Relaxed structures: C2/c SrGa4O7(100) on C2/m Ga2O3(100)

1 cell of SrGa4O7(100) on 3 of Ga2O3(100), with [001] along [001]; the film is strained by +1.8% and −1.0% in the plane and −0.1% along its normal. The learned potential PET-MAD placed the film on the substrate, for up to three pairs of terminations. DFT then relaxed up to 6 Å on each side of the interface, with the rest of the substrate held and the rest of the film rigid, and the same atoms of each slab alone.

The interface (72 Ga, 114 O and 6 Sr atoms), relaxed in r2SCAN+rVV10:
192
Lattice="0 5.807 0 -9.119 0 0 0 0 56" pbc="T T F"
O -7.601 1.219 7.319
O -4.562 1.219 7.319
O -1.522 1.219 7.319
O -7.599 4.522 7.338
O -4.56 4.522 7.338
O -1.52 4.522 7.338
Ga -6.081 5.777 7.596
Ga -3.042 5.777 7.596
Ga -0.002 5.777 7.596
Ga -7.6 2.866 8.197
Ga -4.56 2.866 8.197
Ga -1.52 2.866 8.197
O -6.08 2.854 9.259
O -3.04 2.854 9.259
O -0.001 2.854 9.259
O -6.079 5.8 9.487
O -3.04 5.8 9.487
O 0 5.8 9.487
Ga -7.599 5.769 10.502
Ga -4.559 5.769 10.502
Ga -1.52 5.769 10.502
Ga -6.081 2.958 11.208
Ga -3.042 2.958 11.208
Ga -0.002 2.958 11.208
O -7.601 4.153 11.343
O -4.561 4.153 11.343
O -1.522 4.153 11.343
O -7.6 1.573 11.412
O -4.561 1.573 11.412
O -1.521 1.573 11.412
O -6.079 2.749 13.231
O -3.04 2.749 13.231
O 0 2.749 13.231
O -6.079 0.141 13.319
O -3.04 0.141 13.319
O 0 0.141 13.319
Ga -7.599 1.353 13.399
Ga -4.559 1.353 13.399
Ga -1.52 1.353 13.399
Ga -6.079 4.341 14.207
Ga -3.04 4.341 14.207
Ga 0 4.341 14.207
O -7.599 4.299 15.246
O -4.559 4.299 15.246
O -1.52 4.299 15.246
O -7.599 1.485 15.329
O -4.559 1.485 15.329
O -1.52 1.485 15.329
Ga -6.079 1.442 16.368
Ga -3.04 1.442 16.368
Ga 0 1.442 16.368
Ga -7.599 4.431 17.176
Ga -4.559 4.431 17.176
Ga -1.52 4.431 17.176
O -6.079 3.035 17.344
O -3.04 3.035 17.344
O 0 3.035 17.344
O -6.079 5.643 17.256
O -3.04 5.643 17.256
O 0 5.643 17.256
O -7.599 4.206 19.172
O -4.559 4.206 19.172
O -1.52 4.206 19.172
O -7.599 1.599 19.261
O -4.559 1.599 19.261
O -1.52 1.599 19.261
Ga -6.079 2.811 19.34
Ga -3.04 2.811 19.34
Ga 0 2.811 19.34
Ga -7.599 5.799 20.148
Ga -4.559 5.799 20.148
Ga -1.52 5.799 20.148
O -6.079 5.756 21.187
O -3.04 5.756 21.187
O 0 5.756 21.187
O -6.079 2.943 21.271
O -3.04 2.943 21.271
O 0 2.943 21.271
Ga -7.599 2.9 22.31
Ga -4.559 2.9 22.31
Ga -1.52 2.9 22.31
Ga -6.079 0.081 23.117
Ga -3.04 0.081 23.117
Ga 0 0.081 23.117
O -7.599 1.293 23.197
O -4.559 1.293 23.197
O -1.52 1.293 23.197
O -7.599 4.492 23.285
O -4.559 4.492 23.285
O -1.52 4.492 23.285
O -6.083 3.07 25.148
O -6.086 5.655 25.092
O -3.013 5.678 25.146
O -0.017 5.66 25.098
O -3.013 3.048 25.245
O -0.017 3.078 25.16
Ga -7.6 4.265 25.261
Ga -4.546 4.256 25.282
Ga -1.527 4.281 25.297
Ga -6.058 1.46 26.003
Ga -0.044 1.464 25.995
Ga -3.023 1.453 26.182
O -7.629 1.441 26.982
O -4.602 1.432 27.083
O -1.444 1.433 27.181
O -7.616 4.387 27.191
O -4.567 4.371 27.183
O -1.477 4.372 27.274
Ga -6.071 4.369 28.224
Ga -9.082 4.343 28.262
Ga -3.067 4.351 28.271
Ga -7.499 1.411 28.817
O -3.122 0.188 29.018
O -3.059 2.711 29
O -6.13 0.165 29.099
Ga -1.705 1.444 29.122
Ga -4.623 1.462 29.077
O -6.13 2.731 29.054
O -9.003 0.139 29.313
O -8.875 2.819 29.403
O -1.715 1.111 31.045
O -4.611 1.567 31.015
O -3.596 4.401 31.123
Ga -0.153 0.216 31.237
Ga -8.073 3.184 31.158
Ga -3.378 0.308 31.559
O -6.572 4.007 31.553
Ga -4.902 3.298 31.662
O -8.042 1.442 31.834
O -0.243 4.331 31.888
O -3.398 0.223 33.451
O -4.593 3.083 33.517
Ga -7.712 1.387 33.722
Ga -0.286 4.277 33.79
O -8.988 0.173 34.302
Ga -3.473 4.343 34.313
O -6.187 0.713 34.375
Ga -4.522 1.419 34.352
O -8.169 3.038 34.369
O -1.818 3.642 34.462
O -3.655 1.722 35.908
Sr -1.124 1.756 35.909
Sr -6.828 4.642 35.898
O -4.301 4.671 35.902
O -8.101 0.415 37.406
O -6.198 2.786 37.436
O -8.946 3.334 37.406
Ga -4.527 2.125 37.455
Ga -3.434 5.038 37.46
O -1.764 5.702 37.461
Ga -7.743 2.085 38.074
Ga -0.208 4.998 38.08
O -3.414 3.36 38.342
O -4.544 0.461 38.354
O -7.968 1.989 39.928
O -9.102 4.899 39.938
Ga -4.771 0.361 40.209
Ga -3.187 3.256 40.2
Ga -7.987 0.326 40.826
O -1.631 2.55 40.816
Ga -9.081 3.22 40.819
O -6.318 5.467 40.844
O -4.413 2.032 40.874
O -3.571 4.917 40.878
O -8.861 0.719 42.374
Sr -2.269 0.69 42.37
O -8.215 3.577 42.38
Sr -5.683 3.611 42.381
Ga -7.943 0.996 43.895
O -6.317 1.712 43.896
O -3.542 2.269 43.877
Ga -0.007 3.89 43.897
O -1.631 4.609 43.874
O -4.386 5.189 43.878
Ga -4.755 1.049 44.599
Ga -3.186 3.947 44.593
O -9.085 2.207 44.799
O -7.987 5.113 44.786
O -4.877 1.211 46.42
O -3.043 4.119 46.413
Ga -0.236 1.977 46.6
Ga -7.694 4.88 46.585
O -6.128 4.301 47.198
O -1.787 1.416 47.267
O -8.306 0.621 47.362
O -8.732 3.528 47.367
Ga -4.391 4.49 47.633
Ga -3.54 1.584 47.651
Sr -6.448 2.077 48.069
Sr -1.484 4.971 48.083
O -3.741 0.032 48.673
O -4.2 2.943 48.669

The strained slab of C2/c SrGa4O7(100) alone (24 Ga, 42 O and 6 Sr atoms), relaxed in r2SCAN+rVV10:
72
Lattice="0 5.807 0 -9.119 0 0 0 0 32" pbc="T T F"
O -1.841 1.159 7.16
O -6.156 4.067 7.38
O -3.221 4.335 7.403
O -4.741 1.433 7.505
Ga -0.304 0.537 7.567
Ga -3.393 0.28 7.701
Ga -4.565 3.203 7.738
O -8.016 1.598 8.042
Ga -7.616 3.456 8.051
O -9.094 4.612 8.075
O -3.279 0.228 9.691
O -4.537 3.137 9.713
Ga -7.611 1.381 9.885
Ga -0.328 4.445 9.928
O -7.929 3.264 10.085
O -8.947 0.293 10.546
Ga -4.436 1.451 10.479
Ga -3.429 4.37 10.511
O -6.137 0.776 10.66
O -1.722 3.686 10.703
O -3.635 1.729 12.107
Sr -1.103 1.763 12.108
Sr -6.807 4.649 12.096
O -4.281 4.678 12.101
O -8.081 0.421 13.604
O -6.177 2.793 13.634
O -8.925 3.341 13.605
Ga -4.506 2.131 13.654
Ga -3.414 5.045 13.659
O -1.743 5.709 13.66
Ga -7.722 2.092 14.272
Ga -0.187 5.005 14.278
O -3.394 3.366 14.541
O -4.524 0.468 14.553
O -7.947 1.996 16.127
O -9.081 4.906 16.137
Ga -4.75 0.368 16.407
Ga -3.167 3.263 16.398
Ga -7.966 0.333 17.024
O -1.61 2.557 17.015
Ga -9.06 3.227 17.018
O -6.297 5.474 17.043
O -4.392 2.039 17.073
O -3.551 4.924 17.076
O -8.84 0.726 18.573
Sr -2.248 0.697 18.568
O -8.194 3.584 18.579
Sr -5.663 3.617 18.58
Ga -7.922 1.003 20.094
O -6.296 1.719 20.095
O -3.521 2.276 20.076
Ga -9.105 3.897 20.096
O -1.61 4.615 20.073
O -4.366 5.196 20.077
Ga -4.734 1.056 20.798
Ga -3.165 3.954 20.792
O -9.065 2.214 20.998
O -7.966 5.12 20.985
O -4.856 1.218 22.619
O -3.022 4.125 22.612
Ga -0.216 1.984 22.799
Ga -7.673 4.887 22.784
O -6.108 4.308 23.396
O -1.767 1.423 23.466
O -8.286 0.628 23.561
O -8.712 3.535 23.566
Ga -4.371 4.497 23.832
Ga -3.519 1.59 23.85
Sr -6.427 2.084 24.267
Sr -1.464 4.977 24.282
O -3.721 0.039 24.872
O -4.179 2.95 24.868

The interface (72 Ga, 114 O and 6 Sr atoms), relaxed in r2SCAN+rVV10:
192
Lattice="0 5.807 0 -9.119 0 0 0 0 56" pbc="T T F"
O -7.601 1.219 7.193
O -4.562 1.219 7.193
O -1.522 1.219 7.193
O -7.599 4.522 7.211
O -4.56 4.522 7.211
O -1.52 4.522 7.211
Ga -6.081 5.777 7.47
Ga -3.042 5.777 7.47
Ga -0.002 5.777 7.47
Ga -7.6 2.866 8.07
Ga -4.56 2.866 8.07
Ga -1.52 2.866 8.07
O -6.08 2.854 9.132
O -3.04 2.854 9.132
O -0.001 2.854 9.132
O -6.079 5.8 9.361
O -3.04 5.8 9.361
O 0 5.8 9.361
Ga -7.599 5.769 10.375
Ga -4.559 5.769 10.375
Ga -1.52 5.769 10.375
Ga -6.081 2.958 11.081
Ga -3.042 2.958 11.081
Ga -0.002 2.958 11.081
O -7.601 4.153 11.216
O -4.561 4.153 11.216
O -1.522 4.153 11.216
O -7.6 1.573 11.286
O -4.561 1.573 11.286
O -1.521 1.573 11.286
O -6.079 2.749 13.105
O -3.04 2.749 13.105
O 0 2.749 13.105
O -6.079 0.141 13.193
O -3.04 0.141 13.193
O 0 0.141 13.193
Ga -7.599 1.353 13.273
Ga -4.559 1.353 13.273
Ga -1.52 1.353 13.273
Ga -6.079 4.341 14.08
Ga -3.04 4.341 14.08
Ga 0 4.341 14.08
O -7.599 4.299 15.119
O -4.559 4.299 15.119
O -1.52 4.299 15.119
O -7.599 1.485 15.203
O -4.559 1.485 15.203
O -1.52 1.485 15.203
Ga -6.079 1.442 16.242
Ga -3.04 1.442 16.242
Ga 0 1.442 16.242
Ga -7.599 4.431 17.049
Ga -4.559 4.431 17.049
Ga -1.52 4.431 17.049
O -6.079 5.643 17.129
O -3.04 5.643 17.129
O 0 5.643 17.129
O -6.079 3.035 17.217
O -3.04 3.035 17.217
O 0 3.035 17.217
O -7.599 4.206 19.046
O -4.559 4.206 19.046
O -1.52 4.206 19.046
O -7.599 1.599 19.134
O -4.559 1.599 19.134
O -1.52 1.599 19.134
Ga -6.079 2.811 19.214
Ga -3.04 2.811 19.214
Ga 0 2.811 19.214
Ga -7.599 5.799 20.022
Ga -4.559 5.799 20.022
Ga -1.52 5.799 20.022
O -6.079 2.943 21.144
O -3.04 2.943 21.144
O 0 2.943 21.144
O -6.079 5.756 21.061
O -3.04 5.756 21.061
O 0 5.756 21.061
Ga -7.599 2.9 22.183
Ga -4.559 2.9 22.183
Ga -1.52 2.9 22.183
Ga -6.079 0.081 22.991
Ga -3.04 0.081 22.991
Ga 0 0.081 22.991
O -7.599 1.293 23.071
O -4.559 1.293 23.071
O -1.52 1.293 23.071
O -7.599 4.492 23.159
O -4.559 4.492 23.159
O -1.52 4.492 23.159
O -3.044 3.098 25.006
O -3.045 5.649 24.955
O -9.1 5.673 24.994
O -6.098 5.676 24.999
O -9.101 3.072 25.081
O -6.1 3.072 25.078
Ga -7.601 4.287 25.182
Ga -4.576 4.276 25.16
Ga -1.51 4.274 25.159
Ga -3.051 1.472 25.795
Ga -9.067 1.463 25.955
Ga -6.127 1.469 25.964
O -1.551 1.44 26.836
O -4.534 1.435 26.863
O -7.599 1.443 27.067
O -7.605 4.388 27.149
O -4.565 4.372 27.095
O -1.529 4.393 27.089
Ga -3.043 4.353 28.129
Ga -6.081 4.38 28.182
Ga -0.016 4.373 28.183
Ga -1.555 1.386 28.681
Ga -4.539 1.505 28.724
O -0.084 0.204 29.03
O -5.992 2.738 29.03
O -5.939 0.19 29.105
O -3.067 0.172 29.069
Ga -7.605 1.487 29.091
O -3.02 2.716 29.056
O -0.165 2.746 29.061
O -7.698 1.531 30.974
O -7.463 4.394 31.058
Sr -0.965 2.706 31.546
Sr -5.092 5.384 31.514
Ga -8.088 5.77 32.067
Ga -7.121 2.867 32.159
O -0.689 0.382 32.369
O -3.345 1.1 32.381
O -2.822 4.022 32.388
O -5.449 3.291 32.622
Ga -2.223 5.609 33.097
O -6.767 0.633 33.2
Ga -3.866 2.671 33.15
O -8.517 3.357 33.282
O -2.402 5.395 34.922
Ga -6.781 0.664 35.049
O -3.554 2.476 34.951
Ga -8.36 3.549 35.105
O -5.197 0.032 35.732
Ga -3.579 0.781 35.809
O -7.16 2.309 35.798
Ga -2.421 3.712 35.815
O -7.962 5.224 35.759
O -0.802 2.976 35.871
O -2.684 1.083 37.342
Sr -0.153 1.117 37.344
Sr -5.857 4.003 37.332
O -3.33 4.032 37.336
O -7.975 2.695 38.841
O -7.131 5.582 38.84
Ga -3.556 1.486 38.889
O -5.227 2.147 38.87
Ga -2.463 4.399 38.894
O -0.793 5.063 38.896
Ga -6.772 1.446 39.508
Ga -8.356 4.359 39.514
O -2.444 2.72 39.777
O -3.573 5.629 39.789
O -6.997 1.35 41.362
O -8.131 4.26 41.373
Ga -2.216 2.617 41.634
Ga -3.8 5.529 41.643
O -3.442 1.393 42.309
O -0.66 1.911 42.25
Ga -8.11 2.581 42.254
O -2.6 4.278 42.312
O -5.347 4.828 42.278
Ga -7.016 5.494 42.26
O -7.89 0.08 43.808
Sr -1.298 0.051 43.804
O -7.244 2.938 43.814
Sr -4.712 2.971 43.816
O -0.687 3.932 45.217
O -5.386 1.03 45.252
Ga -7.085 0.355 45.438
O -2.576 1.517 45.359
Ga -8.1 3.244 45.406
O -3.605 4.351 45.831
Ga -3.907 0.428 46.027
Ga -2.089 3.174 45.984
O -8.242 1.578 46.223
O -6.994 4.478 46.205
O -2.428 3.006 47.836
O -3.507 0.213 47.87
Ga -3.903 4.162 47.879
Ga -8.135 1.528 48.222
Ga -6.958 4.41 48.184
O -6.79 0.374 48.404
Ga -2.102 1.276 48.351
O -8.305 3.281 48.507
O -5.364 3.555 48.551
O -0.57 0.661 48.782

The strained slab of C2/c SrGa4O7(100) alone (24 Ga, 42 O and 6 Sr atoms), relaxed in r2SCAN+rVV10:
72
Lattice="0 5.807 0 -9.119 0 0 0 0 32" pbc="T T F"
O -7.869 1.735 7.096
O -7.301 4.633 7.098
Sr -0.995 2.554 7.758
Sr -5.063 5.453 7.768
Ga -8.004 0.172 8.105
Ga -7.173 3.075 8.117
O -0.645 0.283 8.488
O -3.219 1.13 8.493
O -5.422 3.197 8.533
O -2.844 4.031 8.49
Ga -2.168 5.569 9.241
Ga -3.888 2.666 9.254
O -6.67 0.507 9.356
O -8.516 3.405 9.361
O -2.431 5.382 11.047
O -3.607 2.478 11.059
Ga -6.8 0.659 11.177
Ga -8.367 3.564 11.181
O -5.218 0.036 11.887
Ga -3.602 0.779 11.931
O -7.181 2.318 11.894
O -0.824 2.945 11.909
Ga -2.438 3.691 11.931
O -7.986 5.223 11.896
Sr -5.868 4.006 13.444
O -3.342 4.036 13.448
O -2.696 1.087 13.455
Sr -0.164 1.12 13.456
Ga -3.567 1.489 15.002
O -5.238 2.15 14.982
O -7.986 2.699 14.953
Ga -2.475 4.402 15.007
O -0.804 5.066 15.008
O -7.142 5.586 14.952
Ga -6.783 1.449 15.62
Ga -8.367 4.363 15.626
O -2.455 2.724 15.889
O -3.584 5.632 15.901
O -7.008 1.353 17.475
O -8.142 4.263 17.485
Ga -2.228 2.62 17.746
Ga -3.811 5.532 17.755
O -3.453 1.397 18.421
O -0.671 1.915 18.363
Ga -8.121 2.584 18.366
O -2.612 4.282 18.424
O -5.358 4.831 18.391
Ga -7.027 5.498 18.372
O -7.901 0.084 19.921
Sr -1.309 0.054 19.916
O -7.255 2.942 19.927
Sr -4.723 2.975 19.928
O -0.698 3.936 21.329
O -5.397 1.033 21.364
O -2.587 1.52 21.471
Ga -8.111 3.247 21.518
Ga -7.096 0.358 21.551
O -3.617 4.354 21.943
Ga -3.918 0.431 22.139
Ga -2.1 3.178 22.096
O -8.253 1.582 22.335
O -7.005 4.481 22.317
O -2.439 3.009 23.948
O -3.518 0.217 23.982
Ga -3.914 4.165 23.991
Ga -8.146 1.532 24.334
Ga -6.969 4.413 24.296
O -6.801 0.378 24.516
Ga -2.113 1.28 24.463
O -8.316 3.285 24.619
O -5.375 3.559 24.663
O -0.581 0.664 24.894

The interface (72 Ga, 114 O and 6 Sr atoms), relaxed in r2SCAN+rVV10:
192
Lattice="0 5.807 0 -9.119 0 0 0 0 56" pbc="T T F"
O -7.601 1.219 6.808
O -4.562 1.219 6.808
O -1.522 1.219 6.808
O -7.599 4.522 6.826
O -4.56 4.522 6.826
O -1.52 4.522 6.826
Ga -6.081 5.777 7.085
Ga -3.042 5.777 7.085
Ga -0.002 5.777 7.085
Ga -7.6 2.866 7.686
Ga -4.56 2.866 7.686
Ga -1.52 2.866 7.686
O -6.08 2.854 8.747
O -3.04 2.854 8.747
O -0.001 2.854 8.747
O -6.079 5.8 8.976
O -3.04 5.8 8.976
O 0 5.8 8.976
Ga -7.599 5.769 9.99
Ga -4.559 5.769 9.99
Ga -1.52 5.769 9.99
Ga -6.081 2.958 10.696
Ga -3.042 2.958 10.696
Ga -0.002 2.958 10.696
O -7.601 4.153 10.831
O -4.561 4.153 10.831
O -1.522 4.153 10.831
O -7.6 1.573 10.901
O -4.561 1.573 10.901
O -1.521 1.573 10.901
O -6.079 2.749 12.72
O -3.04 2.749 12.72
O 0 2.749 12.72
O -6.079 0.141 12.808
O -3.04 0.141 12.808
O 0 0.141 12.808
Ga -7.599 1.353 12.888
Ga -4.559 1.353 12.888
Ga -1.52 1.353 12.888
Ga -6.079 4.341 13.695
Ga -3.04 4.341 13.695
Ga 0 4.341 13.695
O -7.599 4.299 14.734
O -4.559 4.299 14.734
O -1.52 4.299 14.734
O -7.599 1.485 14.818
O -4.559 1.485 14.818
O -1.52 1.485 14.818
Ga -6.079 1.442 15.857
Ga -3.04 1.442 15.857
Ga 0 1.442 15.857
Ga -7.599 4.431 16.664
Ga -4.559 4.431 16.664
Ga -1.52 4.431 16.664
O -6.079 5.643 16.744
O -3.04 5.643 16.744
O 0 5.643 16.744
O -6.079 3.035 16.832
O -3.04 3.035 16.832
O 0 3.035 16.832
O -7.599 1.599 18.749
O -4.559 1.599 18.749
O -1.52 1.599 18.749
O -7.599 4.206 18.661
O -4.559 4.206 18.661
O -1.52 4.206 18.661
Ga -6.079 2.811 18.829
Ga -3.04 2.811 18.829
Ga 0 2.811 18.829
Ga -7.599 5.799 19.637
Ga -4.559 5.799 19.637
Ga -1.52 5.799 19.637
O -6.079 5.756 20.675
O -3.04 5.756 20.675
O 0 5.756 20.675
O -6.079 2.943 20.759
O -3.04 2.943 20.759
O 0 2.943 20.759
Ga -7.599 2.9 21.798
Ga -4.559 2.9 21.798
Ga -1.52 2.9 21.798
Ga -6.079 0.081 22.606
Ga -3.04 0.081 22.606
Ga 0 0.081 22.606
O -7.599 1.293 22.686
O -4.559 1.293 22.686
O -1.52 1.293 22.686
O -7.599 4.492 22.774
O -4.559 4.492 22.774
O -1.52 4.492 22.774
O -9.101 3.081 24.628
O -9.107 5.657 24.579
O -6.068 5.676 24.613
O -3.053 5.663 24.598
O -6.069 3.059 24.704
O -3.054 3.078 24.678
Ga -7.583 4.275 24.783
Ga -4.569 4.279 24.787
Ga -1.514 4.265 24.762
Ga -9.085 1.47 25.464
Ga -3.085 1.462 25.529
Ga -6.05 1.457 25.609
O -1.507 1.439 26.452
O -7.616 1.431 26.556
O -4.537 1.43 26.652
O -7.598 4.392 26.72
O -4.572 4.383 26.739
O -1.488 4.369 26.685
Ga -3.018 4.36 27.707
Ga -9.106 4.401 27.771
Ga -6.096 4.36 27.806
Ga -1.486 1.544 28.293
Ga -7.607 1.467 28.466
O 0 2.745 28.627
O -6.13 0.18 28.686
O -2.91 0.159 28.651
O -0.051 0.214 28.701
Ga -4.572 1.454 28.65
O -6.11 2.728 28.678
O -2.972 2.761 28.674
O -4.398 1.274 30.575
Sr -2.005 5.769 31.012
O -8.928 1.185 31.603
Ga -5.277 0.072 31.734
O -6.684 4.848 31.67
Ga -4.042 2.617 31.921
O -0.446 4.269 31.883
O -2.378 2.036 32.254
Ga -8.241 5.458 32.315
Ga -0.627 2.57 32.426
O -3.959 4.487 32.368
O -5.316 1.594 32.843
O -0.248 2.73 34.246
O -8.289 5.63 34.213
Ga -3.586 4.47 34.357
Ga -5.224 1.541 34.666
O -1.994 5.141 34.898
Ga -8.373 1.456 35.146
O -3.968 2.835 35.095
Ga -0.341 4.415 35.068
O -4.741 5.661 35.158
O -6.728 2.095 35.462
Sr -2.706 1.195 36.663
O -0.179 1.165 36.667
O -8.652 4.114 36.673
Sr -6.121 4.081 36.675
O -6.761 0.135 38.226
Ga -8.431 0.799 38.225
O -4.824 2.502 38.171
O -2.076 3.051 38.201
Ga -0.405 3.712 38.22
O -3.979 5.422 38.171
Ga -5.205 0.838 38.845
Ga -3.621 3.752 38.839
O -8.411 2.477 39.107
O -0.422 5.376 39.12
O -4.98 0.938 40.704
O -3.846 3.848 40.693
Ga -8.184 2.581 40.965
Ga -0.649 5.476 40.974
O -2.196 0.37 41.609
O -8.568 0.92 41.643
Ga -4.959 2.617 41.584
O -6.628 3.287 41.581
O -0.291 3.804 41.639
Ga -3.865 5.511 41.591
Sr -1.561 2.226 43.146
O -4.093 2.26 43.145
Sr -7.266 5.147 43.135
O -4.739 5.118 43.139
O -6.681 1.377 44.266
O -0.285 0.605 44.672
Ga -5.033 1.951 44.661
O -8.644 3.591 44.653
Ga -3.929 4.786 44.739
O -2.261 4.104 44.911
Ga -8.162 1.9 45.131
Ga -0.67 4.797 45.455
O -4.118 0.642 45.587
O -5.066 3.566 45.631
O -7.981 1.824 46.944
Ga -3.631 0.801 47.369
O -1.875 1.338 47.382
O -0.276 4.788 47.411
Ga -5.119 3.731 47.535
Ga -0.196 0.872 47.861
O -3.784 4.928 47.992
Ga -8.122 3.359 48.064
O -4.358 2.218 48.232
O -6.661 4.311 48.229
Sr -2.203 3.325 48.722
O -0.007 2.256 49.166

The strained slab of C2/c SrGa4O7(100) alone (24 Ga, 42 O and 6 Sr atoms), relaxed in r2SCAN+rVV10:
72
Lattice="0 5.807 0 -9.119 0 0 0 0 32" pbc="T T F"
O -4.23 1.159 6.744
Sr -2.041 0.08 7.177
O -9.009 1.196 7.675
O -6.698 4.915 7.678
Ga -5.239 0.061 7.848
O -0.456 4.291 7.906
Ga -4.046 2.542 8.058
Ga -8.246 5.491 8.372
O -2.368 2.071 8.524
Ga -0.615 2.615 8.541
O -3.97 4.431 8.492
O -5.385 1.593 8.966
O -0.13 2.777 10.322
O -8.288 5.659 10.274
Ga -3.566 4.423 10.451
Ga -5.206 1.51 10.782
O -1.975 5.117 10.984
Ga -8.335 1.466 11.247
O -3.955 2.806 11.223
Ga -0.306 4.44 11.169
O -4.714 5.627 11.248
O -6.688 2.041 11.636
Sr -2.678 1.183 12.758
O -0.151 1.154 12.762
O -8.624 4.103 12.768
Sr -6.093 4.07 12.769
O -6.733 0.124 14.321
Ga -8.403 0.788 14.32
O -4.796 2.491 14.266
O -2.048 3.04 14.295
Ga -0.377 3.701 14.315
O -3.951 5.411 14.265
Ga -5.177 0.827 14.939
Ga -3.593 3.741 14.934
O -8.383 2.466 15.202
O -0.394 5.365 15.214
O -4.952 0.927 16.798
O -3.818 3.837 16.788
Ga -8.156 2.57 17.059
Ga -0.621 5.465 17.068
O -2.168 0.359 17.704
O -8.54 0.908 17.738
Ga -4.931 2.605 17.679
O -6.6 3.275 17.676
O -0.263 3.793 17.734
Ga -3.837 5.499 17.685
O -4.065 2.248 19.24
Sr -1.533 2.215 19.241
Sr -7.238 5.136 19.229
O -4.711 5.106 19.234
O -6.652 1.365 20.36
O -8.616 3.58 20.747
O -0.257 0.593 20.767
Ga -5.005 1.94 20.756
Ga -3.901 4.775 20.833
O -2.233 4.093 21.006
Ga -8.134 1.889 21.226
Ga -0.642 4.786 21.549
O -4.09 0.63 21.682
O -5.038 3.555 21.726
O -7.953 1.812 23.038
Ga -3.603 0.79 23.463
O -1.847 1.327 23.477
O -0.248 4.777 23.505
Ga -5.091 3.72 23.629
Ga -0.168 0.861 23.955
O -3.756 4.917 24.086
Ga -8.094 3.348 24.158
O -4.33 2.207 24.326
O -6.633 4.3 24.324
Sr -2.175 3.314 24.817
O -9.098 2.245 25.261
